Relaxed structures from a DFT study of S substituting for Si at the coincidence interface of C54 TiSi2(001) with Ti-terminated TiN(111)

They can include metastable forms and reference structures, such as a clean host or a free molecule. Learned potentials proposed many of the starting structures, and made any amorphous part.

A slab (N57SSi83Ti118, net moment 9.8 μB), relaxed in r2SCAN with the first 59 atoms held:
259
Lattice="11.873 4.1324 0 2.3153 12.3972 0 0 0 33.44" pbc="T T F"
N 5.993 2.881 12.629
N 10.833 10.036 12.637
N 9.554 12.662 12.638
N 11.152 15.067 12.637
N 1.489 0.721 12.671
N 3.136 3.07 12.661
N 10.489 5.062 12.72
N 7.623 5.269 12.656
N 4.684 5.479 12.679
N 1.853 5.725 12.714
N 12.097 7.457 12.729
N 9.222 7.666 12.7
N 6.315 7.886 12.724
N 3.45 8.088 12.681
N 7.937 10.29 12.687
N 5.061 10.464 12.736
N 2.166 10.709 12.698
N 12.441 12.46 12.67
N 6.671 12.865 12.661
Ti 6.109 4.567 13.722
Ti 10.93 11.698 13.731
Ti 4.564 2.109 13.843
Ti 7.717 6.919 13.849
Ti 9.324 9.356 13.83
Ti 5.141 12.143 13.834
Ti 1.655 2.391 13.873
Ti 8.968 4.285 13.901
Ti 3.227 4.673 13.916
Ti 4.81 7.104 13.888
Ti 1.941 7.447 13.91
Ti 12.232 9.164 13.885
Ti 3.497 9.743 13.884
Ti 8.077 11.992 13.892
Ti 2.341 12.381 13.874
Ti 12.467 14.15 13.855
Ti 9.672 14.332 13.866
Ti 10.572 6.721 13.986
Ti 6.492 9.552 13.988
Si 6.182 6.657 16.047
Si 10.833 9.557 16.049
Si 13.532 13.508 16.039
Si 8.488 13.602 16.032
Si 1.203 1.204 16.094
Si 3.486 2.709 16.054
Si 8.522 5.519 16.061
Si 8.543 10.79 16.062
Si 3.856 11.013 16.078
Si 10.798 15.091 16.07
Ti 6.071 3.892 16.218
Si 3.765 5.577 16.19
Si 1.316 6.602 16.196
Ti 10.915 12.4 16.217
Ti 1.279 3.96 16.28
Ti 10.782 3.991 16.3
Ti 3.899 8.213 16.301
Ti 8.494 8.15 16.286
Ti 6.212 12.269 16.264
Si 6.184 9.599 16.443
Si 10.831 6.714 16.457
Ti 4.488 2.155 6.504
Ti 1.608 2.373 6.51
Ti 8.991 4.333 6.506
Ti 6.106 4.551 6.503
Ti 3.222 4.767 6.507
Ti 10.603 6.722 6.513
Ti 7.722 6.941 6.51
Ti 4.84 7.161 6.512
Ti 1.958 7.377 6.51
Ti 12.215 9.114 6.511
Ti 9.335 9.328 6.511
Ti 6.455 9.549 6.514
Ti 3.575 9.77 6.515
Ti 10.95 11.723 6.502
Ti 8.069 11.939 6.505
Ti 5.189 12.158 6.512
Ti 2.312 12.38 6.511
Ti 12.569 14.12 6.505
Ti 9.687 14.336 6.499
N 2.988 1.429 7.669
N 7.487 3.607 7.662
N 4.602 3.824 7.662
N 1.723 4.041 7.671
N 11.983 5.781 7.675
N 9.105 5.998 7.674
N 6.219 6.217 7.67
N 3.337 6.436 7.67
N 10.717 8.386 7.674
N 7.835 8.604 7.674
N 4.955 8.823 7.676
N 2.077 9.044 7.672
N 12.332 10.782 7.669
N 9.449 10.995 7.666
N 6.569 11.213 7.671
N 3.691 11.435 7.677
N 11.066 13.393 7.661
N 8.183 13.608 7.662
N 12.685 15.787 7.67
Ti 1.488 0.704 8.904
Ti 5.985 2.88 8.884
Ti 3.102 3.097 8.897
Ti 10.485 5.057 8.91
Ti 7.602 5.276 8.893
Ti 4.717 5.49 8.892
Ti 1.841 5.707 8.904
Ti 12.099 7.447 8.909
Ti 9.216 7.665 8.908
Ti 6.334 7.882 8.91
Ti 3.455 8.1 8.91
Ti 10.832 10.054 8.895
Ti 7.947 10.27 8.903
Ti 5.069 10.488 8.909
Ti 2.19 10.711 8.903
Ti 12.447 12.45 8.89
Ti 9.564 12.664 8.885
Ti 6.682 12.879 8.895
Ti 11.184 15.062 8.893
N 4.486 2.15 10.164
N 1.604 2.374 10.187
N 8.989 4.336 10.173
N 6.1 4.553 10.16
N 3.214 4.766 10.177
N 10.604 6.72 10.19
N 7.723 6.94 10.186
N 4.831 7.161 10.185
N 1.955 7.378 10.178
N 12.216 9.111 10.184
N 9.33 9.321 10.183
N 6.448 9.542 10.195
N 3.571 9.765 10.191
N 10.947 11.72 10.165
N 8.058 11.936 10.171
N 5.184 12.152 10.183
N 12.565 14.125 10.172
N 9.678 14.332 10.156
N 14.18 16.515 10.19
Ti 7.493 3.609 11.425
Ti 4.593 3.826 11.432
Ti 6.208 6.224 11.443
Ti 12.336 10.777 11.444
Ti 9.438 10.984 11.431
Ti 11.062 13.396 11.428
Ti 8.186 13.605 11.437
Ti 2.983 1.427 11.451
Ti 1.724 4.044 11.482
Ti 11.985 5.788 11.489
Ti 9.107 5.997 11.475
Ti 3.337 6.426 11.472
Ti 10.722 8.378 11.472
Ti 7.82 8.6 11.484
Ti 4.952 8.828 11.498
Ti 2.057 9.044 11.457
Ti 6.563 11.204 11.478
Ti 3.681 11.435 11.461
Ti 12.684 15.79 11.473
Ti 4.931 1.94 18.235
Ti 12.071 14.344 18.24
Si 2.592 3.348 18.342
Si 7.369 3.343 18.294
Si 4.87 4.684 18.309
Ti 7.31 6.072 18.318
Si 2.542 8.796 18.34
Ti 9.692 10.209 18.308
Si 2.581 11.592 18.329
Si 12.119 11.602 18.305
Si 4.853 12.963 18.314
Si 9.621 12.954 18.286
Si 9.638 4.721 18.386
Ti 12.09 6.05 18.426
Ti 2.557 6.071 18.39
Si 4.992 7.458 18.403
Si 9.682 7.465 18.429
Si 7.316 8.814 18.42
Si 12.007 8.808 18.387
Ti 4.905 10.233 18.411
Si 7.357 11.563 18.362
Si 4.996 3.317 20.445
Si 9.712 11.629 20.437
Si 7.237 12.963 20.449
Si 12.008 12.963 20.439
Ti 9.653 14.343 20.445
Si 0.166 0.519 20.527
Ti 2.575 1.943 20.501
Si 2.534 4.676 20.502
Si 7.272 4.663 20.471
Ti 4.94 6.048 20.492
Ti 9.697 6.065 20.532
Si 7.335 7.446 20.502
Si 2.589 7.469 20.497
Si 12.103 7.472 20.51
Si 4.9 8.809 20.501
Si 9.66 8.844 20.496
Ti 2.545 10.209 20.485
Ti 7.297 10.222 20.515
Ti 12.069 10.223 20.476
Si 4.958 11.635 20.516
Si 12.071 15.722 20.462
Si 6.112 2.618 22.602
Ti 3.769 3.996 22.608
Ti 8.521 4.012 22.604
Si 1.401 5.383 22.637
Si 6.168 5.384 22.631
Si 3.713 6.744 22.592
Si 8.456 6.748 22.611
Ti 6.114 8.138 22.616
Ti 10.865 8.123 22.605
Si 3.77 9.542 22.598
Si 8.511 9.524 22.607
Si 10.83 10.908 22.552
Ti 3.727 12.284 22.647
Ti 8.487 12.281 22.584
Ti 13.225 12.282 22.615
Si 6.139 13.64 22.624
Si 10.888 13.678 22.567
Si 13.191 15.029 22.637
Si 1.355 2.629 22.652
Si 10.94 5.396 22.666
Si 6.071 10.9 22.654
Si 10.857 9.593 24.607
Si 3.787 2.605 24.72
Si 3.699 5.409 24.732
Si 8.467 5.414 24.733
Si 1.303 6.771 24.745
Ti 3.731 8.144 24.71
Ti 8.492 8.143 24.736
Si 3.768 10.869 24.744
Si 8.52 10.856 24.728
Ti 10.873 12.288 24.707
Si 8.564 13.632 24.73
Si 10.846 15.007 24.721
Si 1.381 1.272 24.779
Ti 6.11 4.003 24.826
Ti 10.898 4.011 24.837
Si 10.764 6.741 24.785
Si 6.033 6.774 24.752
Si 6.184 9.509 24.761
Si 13.301 13.655 24.781
Ti 1.338 4.007 24.879
Ti 6.144 12.269 24.863
Ti 5.056 1.892 26.821
Si 7.534 3.268 26.844
Ti 2.358 5.971 26.841
Ti 9.91 10.096 26.807
Si 2.856 3.148 26.878
Si 4.69 4.854 26.903
Si 9.516 4.927 26.86
Ti 7.154 6.011 26.863
Ti 12.037 6.202 26.852
Si 4.862 7.493 26.899
Si 7.296 8.803 26.927
Ti 5.011 10.202 26.879
Si 2.734 11.383 26.887
Si 7.602 11.457 26.887
Si 4.661 13.009 26.933
Si 9.703 12.957 26.927
Ti 12.131 14.475 26.865
Si 2.577 8.674 26.951
Si 9.315 7.487 27.111
Si 11.916 11.934 27.07
S 12.191 8.677 27.158

A slab (N57SSi83Ti118, net moment 9.8 μB), relaxed in r2SCAN with the first 59 atoms held:
259
Lattice="11.873 4.1324 0 2.3153 12.3972 0 0 0 33.44" pbc="T T F"
N 5.993 2.881 12.629
N 10.833 10.036 12.637
N 9.554 12.662 12.638
N 11.152 15.067 12.637
N 1.489 0.721 12.671
N 3.136 3.07 12.661
N 10.489 5.062 12.72
N 7.623 5.269 12.656
N 4.684 5.479 12.679
N 1.853 5.725 12.714
N 12.097 7.457 12.729
N 9.222 7.666 12.7
N 6.315 7.886 12.724
N 3.45 8.088 12.681
N 7.937 10.29 12.687
N 5.061 10.464 12.736
N 2.166 10.709 12.698
N 12.441 12.46 12.67
N 6.671 12.865 12.661
Ti 6.109 4.567 13.722
Ti 10.93 11.698 13.731
Ti 4.564 2.109 13.843
Ti 7.717 6.919 13.849
Ti 9.324 9.356 13.83
Ti 5.141 12.143 13.834
Ti 1.655 2.391 13.873
Ti 8.968 4.285 13.901
Ti 3.227 4.673 13.916
Ti 4.81 7.104 13.888
Ti 1.941 7.447 13.91
Ti 12.232 9.164 13.885
Ti 3.497 9.743 13.884
Ti 8.077 11.992 13.892
Ti 2.341 12.381 13.874
Ti 12.467 14.15 13.855
Ti 9.672 14.332 13.866
Ti 10.572 6.721 13.986
Ti 6.492 9.552 13.988
Si 6.182 6.657 16.047
Si 10.833 9.557 16.049
Si 13.532 13.508 16.039
Si 8.488 13.602 16.032
Si 1.203 1.204 16.094
Si 3.486 2.709 16.054
Si 8.522 5.519 16.061
Si 8.543 10.79 16.062
Si 3.856 11.013 16.078
Si 10.798 15.091 16.07
Ti 6.071 3.892 16.218
Si 3.765 5.577 16.19
Si 1.316 6.602 16.196
Ti 10.915 12.4 16.217
Ti 1.279 3.96 16.28
Ti 10.782 3.991 16.3
Ti 3.899 8.213 16.301
Ti 8.494 8.15 16.286
Ti 6.212 12.269 16.264
Si 6.184 9.599 16.443
Si 10.831 6.714 16.457
Ti 4.488 2.155 6.504
Ti 1.608 2.373 6.51
Ti 8.99 4.333 6.506
Ti 6.106 4.551 6.503
Ti 3.222 4.767 6.507
Ti 10.603 6.722 6.513
Ti 7.722 6.941 6.51
Ti 4.84 7.161 6.512
Ti 1.958 7.377 6.51
Ti 12.215 9.114 6.511
Ti 9.335 9.328 6.511
Ti 6.455 9.548 6.514
Ti 3.575 9.77 6.515
Ti 10.95 11.723 6.502
Ti 8.069 11.939 6.505
Ti 5.189 12.158 6.512
Ti 2.312 12.38 6.511
Ti 12.569 14.12 6.505
Ti 9.687 14.336 6.499
N 2.988 1.429 7.669
N 7.487 3.607 7.662
N 4.602 3.824 7.663
N 1.723 4.041 7.671
N 11.983 5.781 7.675
N 9.105 5.998 7.674
N 6.219 6.217 7.67
N 3.337 6.436 7.67
N 10.717 8.386 7.674
N 7.835 8.604 7.674
N 4.955 8.823 7.676
N 2.077 9.044 7.672
N 12.332 10.782 7.669
N 9.449 10.995 7.667
N 6.569 11.213 7.671
N 3.691 11.435 7.677
N 11.066 13.393 7.661
N 8.183 13.608 7.662
N 12.685 15.787 7.67
Ti 1.488 0.704 8.904
Ti 5.984 2.88 8.884
Ti 3.102 3.097 8.897
Ti 10.485 5.057 8.91
Ti 7.602 5.276 8.893
Ti 4.717 5.49 8.892
Ti 1.841 5.707 8.904
Ti 12.099 7.447 8.909
Ti 9.216 7.665 8.908
Ti 6.334 7.882 8.91
Ti 3.455 8.1 8.91
Ti 10.832 10.054 8.895
Ti 7.947 10.27 8.903
Ti 5.069 10.488 8.909
Ti 2.19 10.711 8.903
Ti 12.447 12.45 8.89
Ti 9.564 12.664 8.885
Ti 6.682 12.879 8.895
Ti 11.183 15.062 8.893
N 4.486 2.15 10.164
N 1.604 2.374 10.187
N 8.989 4.336 10.173
N 6.1 4.553 10.16
N 3.214 4.766 10.177
N 10.604 6.72 10.19
N 7.723 6.94 10.186
N 4.831 7.161 10.185
N 1.955 7.378 10.178
N 12.216 9.111 10.184
N 9.33 9.321 10.183
N 6.448 9.542 10.194
N 3.571 9.765 10.191
N 10.947 11.72 10.165
N 8.058 11.936 10.171
N 5.184 12.152 10.183
N 12.565 14.125 10.172
N 9.678 14.332 10.156
N 14.18 16.515 10.19
Ti 7.493 3.609 11.425
Ti 4.593 3.826 11.432
Ti 6.208 6.224 11.443
Ti 12.336 10.777 11.444
Ti 9.438 10.984 11.431
Ti 11.062 13.397 11.428
Ti 8.186 13.605 11.437
Ti 2.983 1.428 11.451
Ti 1.724 4.044 11.482
Ti 11.985 5.787 11.489
Ti 9.107 5.997 11.475
Ti 3.337 6.426 11.472
Ti 10.723 8.378 11.472
Ti 7.82 8.6 11.484
Ti 4.952 8.828 11.498
Ti 2.057 9.044 11.457
Ti 6.563 11.204 11.478
Ti 3.681 11.436 11.461
Ti 12.684 15.79 11.474
Ti 4.928 1.937 18.237
Ti 12.067 14.345 18.238
Si 7.366 3.344 18.295
Si 2.59 3.355 18.331
Si 4.877 4.688 18.307
Ti 7.314 6.077 18.324
Si 2.538 8.796 18.335
Ti 9.693 10.208 18.319
Si 2.576 11.593 18.328
Si 12.12 11.603 18.307
Si 9.618 12.942 18.293
Si 4.854 12.956 18.3
Si 9.643 4.728 18.384
Ti 2.562 6.076 18.382
Ti 12.093 6.056 18.42
Si 4.997 7.46 18.404
Si 9.689 7.477 18.433
Si 7.311 8.814 18.431
Si 12.012 8.819 18.394
Ti 4.899 10.227 18.408
Si 7.355 11.554 18.37
Si 4.995 3.32 20.429
Si 11.996 12.966 20.435
Ti 9.653 14.336 20.446
Si 0.157 0.524 20.505
Ti 2.577 1.94 20.463
Si 2.54 4.682 20.479
Si 7.276 4.665 20.475
Ti 4.941 6.055 20.493
Ti 9.682 6.074 20.531
Si 7.349 7.447 20.529
Si 2.595 7.466 20.487
Si 12.083 7.478 20.502
Si 4.907 8.808 20.512
Si 9.646 8.839 20.528
Ti 2.55 10.201 20.476
Ti 7.311 10.212 20.543
Ti 12.052 10.236 20.489
Si 4.959 11.628 20.502
Si 9.724 11.617 20.477
Si 7.244 12.957 20.452
Si 12.052 15.724 20.451
Si 1.372 2.62 22.581
Si 6.112 2.623 22.571
Ti 3.768 4.004 22.584
Ti 8.535 4.019 22.616
Si 1.411 5.396 22.571
Si 6.185 5.409 22.608
Si 10.925 5.431 22.635
Si 3.724 6.769 22.611
Ti 6.123 8.145 22.637
Ti 10.886 8.158 22.634
Si 3.764 9.528 22.623
Si 6.052 10.897 22.633
Si 10.809 10.871 22.642
Ti 3.704 12.267 22.615
Ti 8.461 12.262 22.603
Ti 13.223 12.274 22.581
Si 10.866 13.642 22.596
Si 6.119 13.655 22.602
Si 13.181 15.014 22.567
Si 8.479 6.769 22.688
Si 8.529 9.509 22.693
Si 1.361 1.305 24.711
Si 3.703 2.633 24.725
Ti 1.407 4.026 24.69
Ti 6.141 4.003 24.737
Ti 10.883 3.966 24.701
Si 3.807 5.38 24.718
Si 1.399 6.75 24.688
Si 3.646 10.9 24.746
Si 8.444 13.689 24.707
Si 13.212 13.657 24.7
Si 10.77 14.991 24.719
Si 8.622 5.387 24.818
Si 6.141 6.742 24.761
Si 10.858 6.752 24.767
Ti 3.762 8.142 24.796
Si 6.124 9.545 24.759
Si 10.951 9.476 24.845
Si 8.445 10.904 24.786
Ti 6.057 12.283 24.8
Ti 10.835 12.27 24.804
Ti 8.509 8.141 24.918
Si 2.581 3.369 26.84
Si 4.874 4.682 26.849
Ti 2.618 6.101 26.834
Si 2.354 8.873 26.807
Ti 4.805 10.259 26.85
Si 12.21 11.366 26.811
Si 4.678 13.034 26.833
Si 9.418 13.089 26.847
Ti 11.945 14.237 26.839
Ti 4.883 1.967 26.851
Si 7.466 3.357 26.858
Ti 7.392 6.05 26.868
Ti 12.023 6.075 26.866
Si 5.028 7.283 26.906
Ti 9.729 10.273 26.875
Si 2.453 11.551 26.903
Si 7.378 11.56 26.901
Si 9.807 4.527 27.012
Si 12.15 8.721 26.965
Si 6.886 8.906 26.965
S 8.762 8.066 27.589

A slab (N57Si84Ti118, net moment 10.6 μB), relaxed in r2SCAN with the first 59 atoms held:
259
Lattice="11.873 4.1324 0 2.3153 12.3972 0 0 0 33.44" pbc="T T F"
N 5.993 2.881 12.629
N 10.833 10.036 12.637
N 9.554 12.662 12.638
N 11.152 15.067 12.637
N 1.489 0.721 12.671
N 3.136 3.07 12.661
N 10.489 5.062 12.72
N 7.623 5.269 12.656
N 4.684 5.479 12.679
N 1.853 5.725 12.714
N 12.097 7.457 12.729
N 9.222 7.666 12.7
N 6.315 7.886 12.724
N 3.45 8.088 12.681
N 7.937 10.29 12.687
N 5.061 10.464 12.736
N 2.166 10.709 12.698
N 12.441 12.46 12.67
N 6.671 12.865 12.661
Ti 6.109 4.567 13.722
Ti 10.93 11.698 13.731
Ti 4.564 2.109 13.843
Ti 7.717 6.919 13.849
Ti 9.324 9.356 13.83
Ti 5.141 12.143 13.834
Ti 1.655 2.391 13.873
Ti 8.968 4.285 13.901
Ti 3.227 4.673 13.916
Ti 4.81 7.104 13.888
Ti 1.941 7.447 13.91
Ti 12.232 9.164 13.885
Ti 3.497 9.743 13.884
Ti 8.077 11.992 13.892
Ti 2.341 12.381 13.874
Ti 12.467 14.15 13.855
Ti 9.672 14.332 13.866
Ti 10.572 6.721 13.986
Ti 6.492 9.552 13.988
Si 6.182 6.657 16.047
Si 10.833 9.557 16.049
Si 13.532 13.508 16.039
Si 8.488 13.602 16.032
Si 1.203 1.204 16.094
Si 3.486 2.709 16.054
Si 8.522 5.519 16.061
Si 8.543 10.79 16.062
Si 3.856 11.013 16.078
Si 10.798 15.091 16.07
Ti 6.071 3.892 16.218
Si 3.765 5.577 16.19
Si 1.316 6.602 16.196
Ti 10.915 12.4 16.217
Ti 1.279 3.96 16.28
Ti 10.782 3.991 16.3
Ti 3.899 8.213 16.301
Ti 8.494 8.15 16.286
Ti 6.212 12.269 16.264
Si 6.184 9.599 16.443
Si 10.831 6.714 16.457
Ti 4.488 2.155 6.504
Ti 1.608 2.373 6.511
Ti 8.991 4.333 6.507
Ti 6.106 4.551 6.503
Ti 3.222 4.767 6.507
Ti 10.603 6.722 6.513
Ti 7.722 6.941 6.51
Ti 4.84 7.161 6.513
Ti 1.958 7.377 6.51
Ti 12.215 9.114 6.511
Ti 9.335 9.328 6.511
Ti 6.455 9.548 6.514
Ti 3.575 9.77 6.515
Ti 10.95 11.723 6.502
Ti 8.069 11.939 6.505
Ti 5.189 12.158 6.512
Ti 2.312 12.38 6.511
Ti 12.569 14.119 6.505
Ti 9.687 14.336 6.499
N 2.988 1.429 7.669
N 7.487 3.607 7.662
N 4.602 3.824 7.663
N 1.723 4.041 7.671
N 11.983 5.781 7.675
N 9.105 5.998 7.674
N 6.219 6.217 7.67
N 3.337 6.436 7.67
N 10.717 8.386 7.674
N 7.835 8.604 7.674
N 4.955 8.823 7.676
N 2.077 9.044 7.673
N 12.332 10.782 7.669
N 9.449 10.995 7.667
N 6.569 11.213 7.671
N 3.691 11.435 7.677
N 11.066 13.393 7.661
N 8.183 13.608 7.662
N 12.685 15.787 7.67
Ti 1.488 0.704 8.904
Ti 5.985 2.88 8.884
Ti 3.102 3.097 8.897
Ti 10.485 5.057 8.91
Ti 7.602 5.276 8.893
Ti 4.717 5.49 8.892
Ti 1.841 5.707 8.904
Ti 12.099 7.447 8.909
Ti 9.216 7.665 8.908
Ti 6.334 7.882 8.91
Ti 3.455 8.1 8.91
Ti 10.832 10.054 8.895
Ti 7.947 10.27 8.903
Ti 5.069 10.488 8.909
Ti 2.19 10.711 8.903
Ti 12.447 12.45 8.89
Ti 9.564 12.664 8.885
Ti 6.682 12.879 8.895
Ti 11.183 15.062 8.893
N 4.486 2.15 10.164
N 1.604 2.374 10.188
N 8.989 4.336 10.173
N 6.1 4.553 10.16
N 3.214 4.766 10.177
N 10.604 6.72 10.19
N 7.723 6.94 10.186
N 4.831 7.16 10.185
N 1.955 7.378 10.178
N 12.216 9.111 10.184
N 9.33 9.321 10.183
N 6.448 9.542 10.194
N 3.571 9.765 10.191
N 10.947 11.72 10.165
N 8.058 11.936 10.171
N 5.184 12.152 10.183
N 12.565 14.125 10.172
N 9.678 14.332 10.156
N 14.18 16.515 10.19
Ti 7.493 3.609 11.426
Ti 4.593 3.827 11.432
Ti 6.208 6.224 11.443
Ti 12.336 10.777 11.444
Ti 9.438 10.984 11.431
Ti 11.062 13.397 11.428
Ti 8.186 13.605 11.437
Ti 2.983 1.428 11.451
Ti 1.724 4.044 11.482
Ti 11.985 5.787 11.489
Ti 9.107 5.997 11.475
Ti 3.337 6.426 11.472
Ti 10.722 8.378 11.472
Ti 7.82 8.6 11.484
Ti 4.952 8.829 11.498
Ti 2.057 9.044 11.457
Ti 6.563 11.204 11.478
Ti 3.681 11.436 11.461
Ti 12.684 15.79 11.474
Ti 4.927 1.938 18.236
Ti 12.066 14.34 18.238
Si 7.364 3.34 18.292
Si 2.59 3.354 18.335
Si 4.876 4.688 18.307
Ti 7.313 6.075 18.319
Si 2.538 8.794 18.339
Ti 9.693 10.209 18.316
Si 2.575 11.584 18.324
Si 12.121 11.604 18.309
Si 9.617 12.945 18.29
Si 4.854 12.959 18.302
Si 9.641 4.723 18.381
Ti 2.561 6.076 18.389
Ti 12.091 6.054 18.422
Si 4.997 7.461 18.405
Si 9.687 7.475 18.428
Si 7.314 8.815 18.425
Si 12.012 8.818 18.392
Ti 4.9 10.227 18.411
Si 7.356 11.557 18.365
Si 4.988 3.318 20.431
Si 7.239 12.956 20.447
Si 11.999 12.964 20.444
Ti 9.657 14.334 20.444
Si 12.06 15.716 20.448
Si 0.167 0.516 20.503
Ti 2.575 1.94 20.471
Si 2.535 4.679 20.492
Si 7.273 4.662 20.46
Ti 4.93 6.056 20.494
Ti 9.681 6.069 20.521
Si 7.337 7.448 20.513
Si 2.592 7.469 20.501
Si 12.085 7.478 20.501
Si 4.9 8.808 20.515
Si 9.653 8.841 20.514
Ti 2.552 10.199 20.484
Ti 7.304 10.217 20.527
Ti 12.055 10.234 20.491
Si 4.957 11.629 20.509
Si 9.723 11.622 20.468
Si 1.362 2.622 22.592
Si 6.109 2.61 22.559
Ti 3.769 4.004 22.601
Ti 8.518 4.004 22.597
Si 1.412 5.404 22.587
Si 6.174 5.399 22.583
Si 10.927 5.391 22.601
Si 3.719 6.766 22.639
Si 8.473 6.761 22.649
Ti 6.122 8.144 22.632
Ti 10.882 8.149 22.625
Si 3.763 9.524 22.643
Si 8.528 9.523 22.638
Si 6.05 10.891 22.629
Si 10.816 10.891 22.627
Ti 3.706 12.265 22.629
Ti 8.464 12.269 22.597
Ti 13.222 12.278 22.605
Si 6.121 13.653 22.613
Si 10.871 13.651 22.61
Si 13.173 15.007 22.577
Si 1.399 1.296 24.736
Si 3.701 2.621 24.747
Ti 1.399 4.021 24.717
Ti 6.134 4.001 24.698
Ti 10.873 3.992 24.716
Si 1.391 6.739 24.724
Si 6.151 6.721 24.734
Si 10.87 6.721 24.739
Si 8.462 10.888 24.744
Si 8.441 13.686 24.711
Si 13.2 13.675 24.722
Si 10.757 15.026 24.743
Si 3.825 5.379 24.752
Si 8.57 5.385 24.761
Ti 3.746 8.145 24.841
Ti 8.512 8.151 24.821
Si 6.124 9.538 24.758
Si 10.938 9.514 24.766
Si 3.652 10.902 24.772
Ti 6.074 12.267 24.804
Ti 10.844 12.269 24.825
Ti 9.725 10.211 26.842
Ti 4.876 1.93 26.875
Si 2.558 3.388 26.892
Si 7.253 3.385 26.913
Si 5.024 4.622 26.918
Si 9.726 4.615 26.903
Ti 2.651 6.094 26.857
Ti 7.4 6.081 26.886
Ti 12.074 6.074 26.916
Si 5.132 7.319 26.874
Si 9.872 7.437 26.857
Si 12.117 8.792 26.922
Si 7.132 8.902 26.904
Si 2.334 8.953 26.868
Ti 4.856 10.208 26.855
Si 7.445 11.52 26.894
Si 12.243 11.457 26.872
Si 2.464 11.626 26.926
Si 4.724 12.974 26.851
Si 9.451 13.085 26.853
Ti 11.929 14.312 26.854
